Relaxed structures: R-3m CaCN2(01-12) on F-43m ZnS(110)

1 cell of CaCN2(01-12) on 1 of ZnS(110), with [2-1-10] along [1-10]; the film is strained by +3.6% and −0.2% in the plane and +1.0% along its normal. The learned potential PET-MAD placed the film on the substrate, for up to three pairs of terminations. DFT then relaxed up to 6 Å on each side of the interface, with the rest of the substrate held and the rest of the film rigid, and the same atoms of each slab alone.

The interface (7 C, 7 Ca, 14 N, 10 S and 10 Zn atoms), relaxed in r2SCAN+rVV10:
48
Lattice="3.7975 0 0 0 5.3705 0 0 0 51.2" pbc="T T F"
S 3.796 4.121 6.812
Zn 1.896 3.067 7.377
Zn 0.002 5.366 8.752
S 1.9 1.343 8.854
S 0.001 4.047 10.711
Zn 1.9 2.696 10.76
Zn 0 0 12.631
S 1.899 1.343 12.631
Zn 1.899 2.685 14.529
S 0 4.028 14.529
Zn 0 0 16.428
S 1.899 1.343 16.428
Zn 1.899 2.685 18.327
S 0 4.028 18.327
S 1.901 1.336 20.218
Zn 0.002 5.366 20.232
Zn 1.903 2.658 22.129
S 0.004 4.009 22.129
Zn 0.006 0.056 23.938
S 1.905 1.387 24.041
N 0.009 4.543 25.912
Ca 1.908 2.963 26.396
C 0.009 0.264 26.505
N 0.01 1.372 27.017
N 1.91 3.339 28.826
C 1.911 4.457 29.344
Ca 0.012 1.783 29.372
N 1.911 0.202 29.863
N 0.013 2.14 31.743
Ca 1.911 0.554 32.287
C 0.014 3.238 32.289
N 0.017 4.335 32.836
N 1.911 0.892 34.691
C 1.913 1.99 35.238
Ca 0.012 4.677 35.236
N 1.915 3.087 35.785
N 0.013 5.015 37.64
C 0.014 0.742 38.187
Ca 1.911 3.429 38.185
N 0.017 1.839 38.734
N 1.91 3.786 40.626
Ca 0.011 2.237 41.145
C 1.91 4.925 41.084
N 1.911 0.692 41.543
N 0.012 2.43 43.646
Ca 1.91 0.864 43.937
C 0.011 3.618 44.007
N 0.009 4.79 44.339

The strained slab of R-3m CaCN2(01-12) alone (7 C, 7 Ca and 14 N atoms), relaxed in r2SCAN+rVV10:
28
Lattice="3.7975 0 0 0 5.3705 0 0 0 32" pbc="T T F"
N 0.021 4.58 6.967
C 0.021 0.387 7.287
Ca 1.92 3.141 7.335
N 0.021 1.581 7.624
N 1.921 3.292 9.72
Ca 0.022 1.75 10.109
C 1.921 4.434 10.171
N 1.921 0.209 10.618
N 0.024 2.142 12.505
Ca 1.922 0.556 13.049
C 0.026 3.24 13.052
N 0.028 4.337 13.598
N 1.923 0.894 15.454
C 1.924 1.992 16
Ca 0.024 4.679 15.998
N 1.927 3.089 16.547
N 0.024 5.017 18.402
C 0.026 0.744 18.949
Ca 1.922 3.431 18.947
N 0.028 1.841 19.496
N 1.921 3.788 21.389
C 1.921 4.927 21.846
Ca 0.023 2.239 21.907
N 1.922 0.694 22.305
N 0.023 2.432 24.408
Ca 1.921 0.866 24.699
C 0.022 3.62 24.769
N 0.021 4.792 25.101
